Relaxed structures from a DFT study of a Ga vacancy near the interface of Al2O3 on GaN(0001)

They can include metastable forms and reference structures, such as a clean host or a free molecule. Learned potentials proposed many of the starting structures, and made any amorphous part.

A periodic cell (Al104Ga149H8N150O158, charge +3), relaxed in HSE06:
569
Lattice="11.037 11.47 0 -11.92 11.47 0 -0.3313 -0.3754 23.6772" pbc="T T T"
N -4.049 16.965 0.035
N 0.358 21.566 0.037
N 2.534 4.007 0.087
N -0.521 4.79 0.149
N -3.612 5.502 0.056
N 0.8 10.089 0.059
N -3.169 13.923 0.104
N 8.303 13.928 0.126
N 2.087 15.474 0.086
N -0.956 16.257 0.123
N 0.339 1.695 0.2
N 4.755 6.261 0.177
N 6.97 8.548 0.157
N -4.513 8.563 0.157
N -7.57 9.37 0.186
N 3.908 9.358 0.207
N -5.378 11.647 0.236
N 6.103 11.642 0.241
N -0.099 13.161 0.198
N 4.309 17.741 0.172
N 1.685 7.067 0.274
N -1.43 7.839 0.305
N -2.317 10.899 0.264
N 9.162 10.888 0.293
N 1.248 18.538 0.253
N -1.865 19.301 0.274
Ga -8.93 10.634 0.741
Ga -6.756 12.959 0.674
Ga 4.725 12.952 0.684
Ga -9.758 13.667 0.704
Ga 1.719 13.667 0.712
Ga -4.557 15.211 0.667
Ga 6.917 15.21 0.679
Ga -1 3.01 0.783
Ga 1.234 5.245 0.811
Ga -1.898 6.013 0.819
Ga -4.923 6.76 0.773
Ga 3.488 7.566 0.832
Ga -5.81 9.838 0.827
Ga 5.677 9.825 0.831
Ga 2.553 10.627 0.755
Ga -0.512 11.345 0.798
Ga -3.618 12.205 0.845
Ga -1.441 14.484 0.769
Ga -7.6 15.937 0.755
Ga 3.87 15.949 0.755
Ga 0.787 16.722 0.802
Ga -2.338 17.478 0.793
Ga -5.356 18.215 0.774
Ga 3.042 19.052 0.819
Ga -0.096 19.835 0.826
Ga -0.948 22.814 0.8
Ga 0.345 8.361 0.855
Ga -2.791 9.097 0.885
Ga 8.694 9.079 0.879
Ga 7.864 12.2 0.857
N 2.11 2.217 2.676
N -0.979 2.987 2.733
N 4.306 4.503 2.715
N -4.948 6.804 2.737
N 6.528 6.8 2.732
N -8.938 10.638 2.707
N 2.541 10.641 2.719
N -0.527 11.394 2.744
N 10.953 11.391 2.742
N -6.736 12.928 2.667
N 4.744 12.929 2.672
N 1.671 13.688 2.681
N -1.421 14.459 2.722
N -4.526 15.212 2.671
N 6.953 15.215 2.681
N 3.867 15.977 2.718
N 0.787 16.75 2.743
N -2.309 17.501 2.744
N 1.228 5.279 2.753
N -1.867 6.037 2.778
N 3.437 7.577 2.767
N 0.352 8.35 2.796
N -2.754 9.11 2.822
N 8.722 9.103 2.802
N -5.831 9.872 2.766
N 5.647 9.869 2.768
N -3.634 12.178 2.775
N 7.845 12.177 2.784
N 2.997 19.049 2.758
N -0.089 19.817 2.762
Ga -8.491 12.423 3.339
Ga 2.992 12.425 3.347
Ga -6.282 14.703 3.331
Ga 5.198 14.702 3.334
Ga 0.354 1.712 3.361
Ga 2.55 3.989 3.362
Ga -0.533 4.76 3.385
Ga -3.645 5.514 3.359
Ga 4.764 6.285 3.359
Ga 1.678 7.056 3.399
Ga -1.42 7.824 3.405
Ga -4.53 8.586 3.399
Ga 6.956 8.581 3.401
Ga -7.613 9.376 3.368
Ga 3.869 9.372 3.375
Ga 0.797 10.14 3.403
Ga -2.302 10.912 3.391
Ga 9.179 10.896 3.391
Ga -5.415 11.674 3.365
Ga 6.067 11.668 3.369
Ga -0.091 13.19 3.357
Ga -3.199 13.973 3.364
Ga 8.284 13.969 3.373
Ga 2.106 15.466 3.357
Ga -0.982 16.241 3.376
Ga -4.081 16.985 3.351
Ga 4.32 17.762 3.358
Ga 1.229 18.534 3.385
Ga -1.863 19.289 3.379
Ga 0.353 21.598 3.394
N 0.342 1.716 5.322
N -2.744 2.496 5.335
N 2.531 4.008 5.321
N -0.539 4.766 5.343
N -3.64 5.539 5.324
N -6.716 6.316 5.32
N 4.75 6.313 5.312
N 6.957 8.611 5.345
N -7.617 9.38 5.324
N 3.854 9.386 5.33
N 9.178 10.903 5.34
N -5.409 11.676 5.323
N 6.069 11.675 5.322
N -8.505 12.43 5.301
N 2.978 12.436 5.312
N -0.102 13.195 5.322
N -3.193 13.966 5.327
N -6.29 14.721 5.294
N 5.199 14.719 5.3
N 2.095 15.483 5.32
N -0.986 16.249 5.331
N -4.082 17.012 5.304
N 1.219 18.539 5.335
N -1.865 19.304 5.329
N 0.337 21.599 5.338
N 1.664 7.064 5.352
N -1.415 7.84 5.401
N -4.524 8.611 5.355
N 0.782 10.153 5.358
N -2.301 10.921 5.35
Ga 4.301 4.528 5.93
Ga -1.875 6.015 5.931
Ga 6.519 6.819 5.944
Ga -8.053 7.592 5.941
Ga -2.765 9.149 5.934
Ga -6.748 12.947 5.94
Ga 4.742 12.943 5.945
Ga -4.531 15.24 5.94
Ga 3.87 15.996 5.919
Ga -2.322 17.525 5.947
Ga -0.095 -0.064 5.98
Ga 2.098 2.227 5.973
Ga -0.973 2.979 5.98
Ga -4.08 3.756 5.955
Ga 1.221 5.279 5.993
Ga -4.953 6.82 5.96
Ga 3.437 7.592 5.957
Ga 0.39 8.369 5.965
Ga 8.736 9.115 5.961
Ga -5.86 9.899 5.957
Ga 5.626 9.89 5.955
Ga -8.944 10.655 5.963
Ga 2.549 10.666 5.981
Ga -0.54 11.429 5.989
Ga -3.647 12.187 5.962
Ga 7.844 12.171 5.952
Ga 1.658 13.704 5.965
Ga -1.426 14.471 5.961
Ga 0.773 16.762 5.969
Ga -0.107 19.817 5.971
N -0.088 -0.066 7.937
N 2.084 2.236 7.936
N -4.071 3.778 7.918
N 4.283 4.554 7.876
N -1.872 6.048 7.932
N -4.927 6.85 7.929
N 6.517 6.848 7.888
N -8.054 7.6 7.896
N 3.415 7.62 7.899
N 8.747 9.125 7.913
N -2.735 9.155 7.937
N -5.855 9.908 7.918
N 5.609 9.911 7.908
N -8.956 10.657 7.915
N -3.644 12.169 7.934
N 7.844 12.173 7.907
N -6.765 12.955 7.889
N 4.725 12.956 7.898
N 1.643 13.715 7.934
N -1.43 14.473 7.926
N -4.534 15.249 7.893
N 3.87 16.016 7.869
N 0.759 16.771 7.944
N -2.336 17.535 7.896
N -0.11 19.817 7.925
N -0.972 2.989 7.952
N 1.191 5.292 7.957
N 0.375 8.398 7.972
N 2.52 10.682 7.953
N -0.545 11.438 7.969
Ga -1.406 7.848 8.204
Ga -2.749 2.477 8.534
Ga -6.72 6.329 8.483
Ga 4.747 6.341 8.505
Ga 6.963 8.645 8.5
Ga -4.517 8.657 8.524
Ga -7.637 9.391 8.525
Ga -5.443 11.712 8.544
Ga 6.066 11.696 8.53
Ga -3.213 13.974 8.513
Ga -6.318 14.746 8.491
Ga 5.18 14.735 8.496
Ga 2.116 15.502 8.516
Ga -1.04 16.275 8.547
Ga -4.099 17.042 8.538
Ga 1.221 18.57 8.549
Ga 0.343 1.691 8.613
Ga 2.548 4.016 8.564
Ga -0.564 4.77 8.595
Ga -3.636 5.551 8.57
Ga 1.694 7.068 8.628
Ga 3.846 9.394 8.55
Ga -10.703 10.114 8.593
Ga 0.779 10.195 8.608
Ga -2.297 10.939 8.594
Ga 9.183 10.906 8.562
Ga -8.517 12.432 8.572
Ga 2.974 12.462 8.585
Ga -0.113 13.224 8.606
Ga -1.872 19.297 8.566
N -6.688 6.346 10.414
N 4.769 6.372 10.427
N 6.97 8.707 10.433
N 5.156 14.747 10.438
N -6.327 14.767 10.416
N -2.753 2.484 10.478
N 2.573 3.987 10.528
N 1.75 6.985 10.518
N -1.072 7.892 10.535
N -4.496 8.716 10.483
N -7.654 9.391 10.472
N 3.797 9.438 10.511
N 9.204 10.919 10.514
N 6.044 11.74 10.474
N -5.481 11.754 10.501
N -8.546 12.411 10.528
N -3.222 13.985 10.457
N 2.142 15.526 10.475
N -1.076 16.297 10.521
N -4.126 17.056 10.499
N 1.245 18.557 10.531
N -1.869 19.272 10.523
N 0.341 1.64 10.611
N -0.611 4.745 10.598
N -3.657 5.545 10.56
N -10.693 10.05 10.556
O 0.802 10.477 10.583
N -2.246 10.96 10.589
N 2.946 12.496 10.559
N -0.132 13.267 10.605
Ga 5.62 9.949 11.04
Ga -4.579 15.262 11.016
Ga 0.752 16.76 10.954
Ga -0.999 2.877 11.149
Ga -4.141 3.68 11.063
Ga 4.345 4.608 11.072
Ga 1.241 5.28 11.076
Ga -4.974 6.889 11.072
Ga 6.488 6.915 11.064
Ga -8.007 7.604 11.077
Ga 3.419 7.619 11.112
Ga 8.754 9.146 11.081
Ga -5.93 9.972 11.064
Ga -3.727 12.263 11.149
Ga 4.726 12.994 11.142
Ga -1.509 14.522 11.113
Ga 3.91 16.061 11.064
Ga 2.109 2.234 11.204
N -0.193 8.142 11.162
Ga -8.971 10.639 11.194
Ga 2.571 10.729 11.221
Ga 7.831 12.154 11.154
Ga -6.831 13.051 11.162
Ga 1.655 13.798 11.181
Ga -0.123 19.752 11.23
Ga -2.973 9.414 11.341
Ga -12.001 11.285 11.283
Ga -2.418 17.554 11.257
Ga -0.568 11.557 11.363
Ga -2.031 5.587 11.52
H -3.686 12.002 12.67
H 7.874 12.17 12.696
O -4.882 7.332 12.837
O 6.584 7.45 12.821
O -4.655 14.863 12.82
O 0.614 16.614 12.779
O 1.03 5.004 12.892
O -7.589 7.46 12.873
O 3.893 7.582 12.904
O -2.355 8.805 12.925
O -6.141 9.939 12.891
O 5.389 10.078 12.872
O -7.213 13.488 12.924
O 6.831 14.832 12.9
O 4.232 16.135 12.942
O -7.165 16.288 12.928
O -2.846 20.477 12.912
O 1.809 2.421 13.045
O 4.507 13.162 12.982
O 1.33 14.089 13.013
O -1.614 14.53 13.038
O -1.129 2.992 13.086
O -8.921 10.815 13.082
O -2.924 17.636 13.115
O -0.223 19.399 13.146
O -0.694 22.212 13.076
O -2.452 6.021 13.243
O 2.555 10.952 13.174
O -0.453 11.513 13.436
Al -3.774 19.185 13.649
Al -3.368 7.561 13.726
O 0.233 7.788 13.743
Al -6.337 14.807 13.734
Al -0.081 15.236 13.72
Al 0.5 3.533 13.832
Al -6.193 8.318 13.82
Al 5.316 8.436 13.811
Al 5.107 14.672 13.769
Al -2.794 2.848 13.893
Al 4.061 6.132 13.906
Al 4.276 11.011 13.896
Al -3.306 14.402 13.893
Al 3.548 17.497 13.911
Al 0.381 17.933 13.916
Al -7.34 10.809 13.952
Al 0.86 6.267 14.115
Al -1.352 20.719 14.054
Al -10.354 11.173 14.292
Al 1.153 11.155 14.284
Al -0.955 8.859 14.402
Al -9.026 13.847 14.481
O -3.28 12.746 14.633
Al 2.163 14.034 14.555
O -0.784 16.782 14.736
O 2.509 6.091 14.792
O 8.138 12.759 14.775
O 1.958 17.668 14.754
O -0.32 5.091 14.915
O -4.528 8.529 14.862
O 6.984 8.63 14.855
O -6.439 11.94 14.943
Al -1.753 11.851 14.866
Al -2.623 17.233 14.905
O -6.399 6.783 15.039
O -7.231 9.354 14.989
O 4.304 9.529 14.962
O -7.73 14.999 15.023
O 3.586 14.972 15.037
O 0.391 0.814 15.132
Al -2.155 5.632 15.063
O 5.093 6.929 15.06
O -5.161 14.406 15.138
O -2.308 19.103 15.104
O -2.584 3.929 15.224
O -1.991 7.54 15.196
O -2.071 10.144 15.154
O 9.447 10.26 15.227
O 4.833 12.056 15.218
O -8.902 12.195 15.215
O -2.902 15.486 15.167
O 0.261 21.138 15.226
O 0.596 9.857 15.34
O 6.115 14.4 15.275
O 0.718 14.8 15.33
O 1.417 3.116 15.369
Al 9.691 11.983 15.361
O 1.686 12.491 15.366
Al -4.917 12.582 15.505
Al 6.526 12.62 15.642
O -3.976 5.876 15.746
O -4.413 17.369 15.665
Al -3.548 9.564 15.941
Al 7.994 9.605 15.951
Al 6.522 7.316 16.126
Al -5.025 7.253 16.154
O -1.16 12.757 16.289
Al -4.42 15.635 16.3
Al -4.056 4.146 16.355
O -4.332 11.005 16.41
Al 2.482 6.479 16.513
O 7.178 11.036 16.529
Al -7.428 12.294 16.48
Al -0.609 16.4 16.518
Al 1.946 17.915 16.52
Al 0.66 1.952 16.625
Al 4.098 9.166 16.637
Al 0.469 13.441 16.637
Al -0.117 5.028 16.702
Al -7.447 9.118 16.685
Al -7.561 15.392 16.745
O -1.138 1.44 16.826
O -8.955 8.186 16.831
O 2.587 8.243 16.754
Al 3.902 15.395 16.76
O 0.795 6.467 16.854
Al 0.979 9.1 16.912
Al 4.23 12.335 16.86
O -2.184 17.224 16.919
O 0.303 17.778 16.932
Al 0.528 20.626 16.881
O -1.732 5.77 16.994
O -3.565 8.256 17.138
O -5.746 12.881 17.131
Al -2.292 19.014 17.053
O -3.943 19.709 17.087
Al -1.94 7.542 17.159
O -6.203 7.987 17.35
O 5.833 12.912 17.349
O -8.087 13.802 17.305
O 3.267 5.197 17.432
O 5.326 8.052 17.352
O -0.722 8.823 17.424
O -7.491 10.733 17.445
O 3.378 13.802 17.379
O -5.96 15.913 17.366
O 5.469 15.927 17.425
O 2.808 16.657 17.406
O -1.137 20.328 17.421
O 0.012 3.511 17.542
O 3.997 10.72 17.542
O -0.503 14.885 17.465
Al -2.106 13.805 17.718
O -3.31 15.13 17.699
O -2.964 3.77 17.817
Al -1.86 2.437 18.045
Al -4.729 11.785 17.954
Al 6.82 11.741 18.125
O -10.406 12.83 18.109
O 1.117 12.87 18.218
O -3.188 12.472 18.335
O 1.558 9.814 18.487
O -9.922 9.858 18.466
Al -2.416 5.284 18.747
Al -2.812 16.684 18.651
O 8.134 12.611 18.764
O -1.801 7.163 19.021
Al -8.586 13.777 18.996
O -2.199 18.622 18.956
Al -6.421 7.664 19.085
Al 5.08 7.654 19.067
Al -1.172 9.298 19.12
Al 2.869 13.788 19.12
Al -1.622 20.76 19.101
O -5.517 10.818 19.206
Al -10.369 11.443 19.214
Al 1.124 11.411 19.245
Al -6.002 16.076 19.194
O 8.696 10.082 19.323
O 5.95 10.74 19.28
O -0.6 10.994 19.28
O 1.679 15.155 19.341
Al 5.446 16.096 19.259
O -1.053 22.467 19.324
Al 0.342 3.446 19.419
O 2.156 3.654 19.365
Al 2.957 5.295 19.386
O 4.677 5.985 19.41
O -7.732 8.822 19.403
O -2.766 10.076 19.377
Al 4.136 10.594 19.448
Al -7.353 10.658 19.352
O -1.338 13.584 19.373
Al -0.138 14.878 19.398
O -1.173 16.37 19.422
Al 2.476 16.789 19.384
O 4.199 17.466 19.44
O -0.877 2.178 19.537
O -0.748 4.934 19.452
O 1.682 6.614 19.457
O 3.746 8.773 19.455
O 1.25 18.115 19.452
Al -2.048 11.939 19.603
O 3.001 12.024 19.628
O -8.506 12.06 19.601
Al 1.496 19.917 19.643
O -3.941 5.182 19.735
Al 1.944 8.41 19.68
Al 9.47 11.962 19.721
O -7.097 14.73 19.677
O 4.374 14.728 19.726
O -4.338 16.59 19.661
Al -0.193 6.635 19.837
Al -0.628 18.097 19.773
O -4.992 8.099 19.938
Al 7.156 9.617 19.88
Al -4.354 9.68 19.86
O 6.501 8.049 19.952
O 0.112 8.461 20.078
O -0.328 19.943 20.064
O -10.324 11.188 21.136
O 1.151 11.16 21.145
O 0.552 3.631 21.331
O 3.072 5.122 21.305
O -7.475 10.618 21.317
O -2.629 12.096 21.329
O -5.172 13.561 21.325
O 0.081 15.03 21.313
O 2.598 16.587 21.312
O 3.989 10.585 21.363
O 8.887 12.082 21.431
O 6.301 13.56 21.366
O 2.031 8.628 21.492
O -9.436 8.659 21.46
O -8.502 13.747 21.549
O 2.925 13.734 21.507
O -6.089 16.239 21.519
O 5.368 16.245 21.542
O -1.132 17.758 21.525
O -2.505 3.852 21.601
O -0.706 6.303 21.568
O 7.277 9.715 21.639
O -4.231 9.754 21.629
Al -6.665 14.408 21.56
Al 4.814 14.412 21.595
O -2.937 15.308 21.579
Al -4.293 16.581 21.632
Al -3.868 5.129 21.681
O -3.459 6.923 21.737
O -6.653 7.64 21.741
Al -8.739 11.92 21.678
Al 2.729 11.899 21.702
O -3.884 18.366 21.713
O -1.874 20.724 21.738
O 4.836 7.624 21.76
O -1.431 9.26 21.751
Al 0.479 9.578 21.799
Al 0.041 21.065 21.767
Al 2.254 3.637 21.877
Al -0.862 4.509 21.948
Al 6.642 8.038 21.905
Al -4.849 8.072 21.894
Al -3.567 13.599 21.896
Al 7.915 13.596 21.919
Al 1.779 15.102 21.881
Al -1.302 15.974 21.919
Al 4.5 5.878 21.995
Al -7.813 9.007 22.009
Al 3.662 8.966 22.037
Al 4.029 17.364 21.987
Al -2.707 10.483 22.115
Al -2.273 18.977 22.122
Al -1.85 7.524 22.155
Al 8.78 10.458 22.157
H -0.016 1.302 22.859
H 1.349 6.723 22.933
H -5.677 11.239 22.894
H 5.806 11.237 22.9
H -0.445 12.774 22.856
H 0.914 18.189 22.912
N -6.651 14.337 23.647
N -8.821 11.986 23.653
N 2.657 11.983 23.661
N 4.813 14.337 23.654
